Relaxed surfaces of MoB (I41/amd)

Miller indices refer to the conventional cell with roughly a = 3.1 Å, c = 17.0 Å. A slab's termination, or an adsorbate's site, needn't be the most stable one. Unless it was free, the lattice is the bulk crystal's, which may come from another functional.

A (001) slab (8 B and 8 Mo atoms), relaxed in RPBE:
16
Lattice="3.138 0 0 0 3.138 0 0 0 30.6359" pbc="T T F"
B 1.569 2.354 7.558
Mo 0 0.785 7.951
Mo 1.569 2.354 9.834
B 0 0.785 10.508
B 1.569 0.785 11.569
Mo 0 2.354 12.275
Mo 1.569 0.785 14.09
B 0 2.354 14.802
B 0 0.785 15.834
Mo 1.569 2.354 16.546
Mo 0 0.785 18.361
B 1.569 2.354 19.067
B 0 2.354 20.128
Mo 1.569 0.785 20.802
Mo 0 2.354 22.685
B 1.569 0.785 23.078

A (001) slab with CH3 added as an adsorbate (32 B, 1 C, 3 H and 32 Mo atoms), relaxed in RPBE with the first 32 atoms held:
68
Lattice="6.276 0 0 0 6.276 0 0 0 30.6359" pbc="T T F"
B 1.569 2.354 6.308
B 4.707 2.354 6.308
B 1.569 5.492 6.308
B 4.707 5.492 6.308
Mo 0 0.785 6.701
Mo 3.138 0.785 6.701
Mo 0 3.923 6.701
Mo 3.138 3.923 6.701
Mo 1.569 2.354 8.584
Mo 4.707 2.354 8.584
Mo 1.569 5.492 8.584
Mo 4.707 5.492 8.584
B 0 0.785 9.258
B 3.138 0.785 9.258
B 0 3.923 9.258
B 3.138 3.923 9.258
B 1.569 0.785 10.319
B 4.707 0.785 10.319
B 1.569 3.923 10.319
B 4.707 3.923 10.319
Mo 0 2.354 11.025
Mo 3.138 2.354 11.025
Mo 0 5.492 11.025
Mo 3.138 5.492 11.025
Mo 1.569 0.785 12.84
Mo 4.707 0.785 12.84
Mo 1.569 3.923 12.84
Mo 4.707 3.923 12.84
B 0 2.354 13.552
B 3.138 2.354 13.552
B 0 5.492 13.552
B 3.138 5.492 13.552
B 0.001 0.785 14.583
B 3.137 0.785 14.586
B 3.139 3.922 14.585
B 6.273 3.922 14.584
Mo 1.569 2.352 15.294
Mo 4.707 2.351 15.295
Mo 1.57 5.494 15.292
Mo 4.707 5.494 15.293
Mo 0.013 0.782 17.109
Mo 3.118 0.778 17.117
Mo 0.003 3.928 17.105
Mo 3.133 3.926 17.119
B 1.567 2.344 17.828
B 4.704 2.352 17.798
B 1.568 5.5 17.836
B 4.703 5.492 17.81
B 6.273 2.353 18.848
B 3.131 2.35 18.868
B 3.133 5.494 18.885
B 6.275 5.496 18.86
Mo 4.716 0.79 19.53
Mo 1.549 3.916 19.541
Mo 1.551 0.795 19.613
Mo 4.723 3.911 19.551
Mo 0.009 2.341 21.44
Mo 3.164 2.383 21.377
Mo 3.148 5.475 21.408
Mo 6.249 5.454 21.378
B 4.691 0.764 21.786
B 1.586 3.93 21.811
B 4.703 3.919 21.839
B 1.553 0.796 22.051
C 1.046 1.251 23.534
H 0.246 2.075 23.541
H 0.567 0.436 24.101
H 1.854 1.686 24.144

A (001) slab with CH3 added as an adsorbate (32 B, 1 C, 3 H and 32 Mo atoms), relaxed in RPBE with the first 32 atoms held:
68
Lattice="6.276 0 0 0 6.276 0 0 0 30.6359" pbc="T T F"
B 1.569 2.354 6.308
B 4.707 2.354 6.308
B 1.569 5.492 6.308
B 4.707 5.492 6.308
Mo 0 0.785 6.701
Mo 3.138 0.785 6.701
Mo 0 3.923 6.701
Mo 3.138 3.923 6.701
Mo 1.569 2.354 8.584
Mo 4.707 2.354 8.584
Mo 1.569 5.492 8.584
Mo 4.707 5.492 8.584
B 0 0.785 9.258
B 3.138 0.785 9.258
B 0 3.923 9.258
B 3.138 3.923 9.258
B 1.569 0.785 10.319
B 4.707 0.785 10.319
B 1.569 3.923 10.319
B 4.707 3.923 10.319
Mo 0 2.354 11.025
Mo 3.138 2.354 11.025
Mo 0 5.492 11.025
Mo 3.138 5.492 11.025
Mo 1.569 0.785 12.84
Mo 4.707 0.785 12.84
Mo 1.569 3.923 12.84
Mo 4.707 3.923 12.84
B 0 2.354 13.552
B 3.138 2.354 13.552
B 0 5.492 13.552
B 3.138 5.492 13.552
B 0.001 0.785 14.586
B 3.137 0.785 14.583
B 3.141 3.923 14.584
B 6.275 3.923 14.585
Mo 1.568 2.352 15.292
Mo 4.707 2.352 15.294
Mo 1.568 5.493 15.292
Mo 4.707 5.493 15.294
Mo 0.021 0.785 17.116
Mo 3.126 0.785 17.108
Mo 0.006 3.923 17.122
Mo 3.134 3.923 17.105
B 1.571 2.345 17.832
B 4.711 2.354 17.802
B 1.571 5.5 17.832
B 4.711 5.492 17.802
B 0.007 2.35 18.877
B 3.141 2.351 18.853
B 0.007 5.495 18.877
B 3.141 5.494 18.853
Mo 4.698 0.785 19.525
Mo 1.592 3.923 19.546
Mo 1.592 0.785 19.608
Mo 4.687 3.923 19.555
Mo 3.152 2.365 21.405
Mo 6.261 2.377 21.387
Mo 3.152 5.48 21.405
Mo 6.261 5.468 21.387
B 4.733 0.785 21.77
B 1.553 3.923 21.824
B 4.714 3.923 21.839
B 1.583 0.785 22.026
C 2.152 0.785 23.557
H 2.787 1.668 23.81
H 2.787 6.177 23.81
H 1.316 0.785 24.278

A (001) slab with CH3 added as an adsorbate (32 B, 1 C, 3 H and 32 Mo atoms), relaxed in RPBE with the first 32 atoms held:
68
Lattice="6.276 0 0 0 6.276 0 0 0 30.6359" pbc="T T F"
B 1.569 2.354 6.308
B 4.707 2.354 6.308
B 1.569 5.492 6.308
B 4.707 5.492 6.308
Mo 0 0.785 6.701
Mo 3.138 0.785 6.701
Mo 0 3.923 6.701
Mo 3.138 3.923 6.701
Mo 1.569 2.354 8.584
Mo 4.707 2.354 8.584
Mo 1.569 5.492 8.584
Mo 4.707 5.492 8.584
B 0 0.785 9.258
B 3.138 0.785 9.258
B 0 3.923 9.258
B 3.138 3.923 9.258
B 1.569 0.785 10.319
B 4.707 0.785 10.319
B 1.569 3.923 10.319
B 4.707 3.923 10.319
Mo 0 2.354 11.025
Mo 3.138 2.354 11.025
Mo 0 5.492 11.025
Mo 3.138 5.492 11.025
Mo 1.569 0.785 12.84
Mo 4.707 0.785 12.84
Mo 1.569 3.923 12.84
Mo 4.707 3.923 12.84
B 0 2.354 13.552
B 3.138 2.354 13.552
B 0 5.492 13.552
B 3.138 5.492 13.552
B 0 0.784 14.581
B 3.138 0.785 14.583
B 0 3.923 14.581
B 3.138 3.922 14.583
Mo 1.569 2.354 15.299
Mo 4.706 2.354 15.299
Mo 1.573 5.492 15.296
Mo 4.704 5.492 15.296
Mo 0 0.775 17.097
Mo 3.138 0.779 17.115
Mo 0 3.932 17.097
Mo 3.138 3.928 17.115
B 1.568 2.354 17.814
B 4.709 2.354 17.815
B 1.574 5.492 17.829
B 4.702 5.492 17.83
B 0 2.354 18.837
B 3.138 2.354 18.894
B 0 5.492 18.873
B 3.139 5.492 18.911
Mo 1.54 0.798 19.545
Mo 4.737 0.798 19.547
Mo 1.54 3.909 19.545
Mo 4.737 3.909 19.547
Mo 3.135 2.354 21.418
Mo 0 5.492 21.429
Mo 3.138 5.492 21.412
Mo 6.269 2.354 21.674
B 1.583 0.773 21.817
B 4.695 0.774 21.821
B 1.583 3.934 21.817
B 4.695 3.933 21.821
C 6.252 2.354 23.948
H 0.486 1.464 24.336
H 5.223 2.354 24.326
H 0.486 3.243 24.336
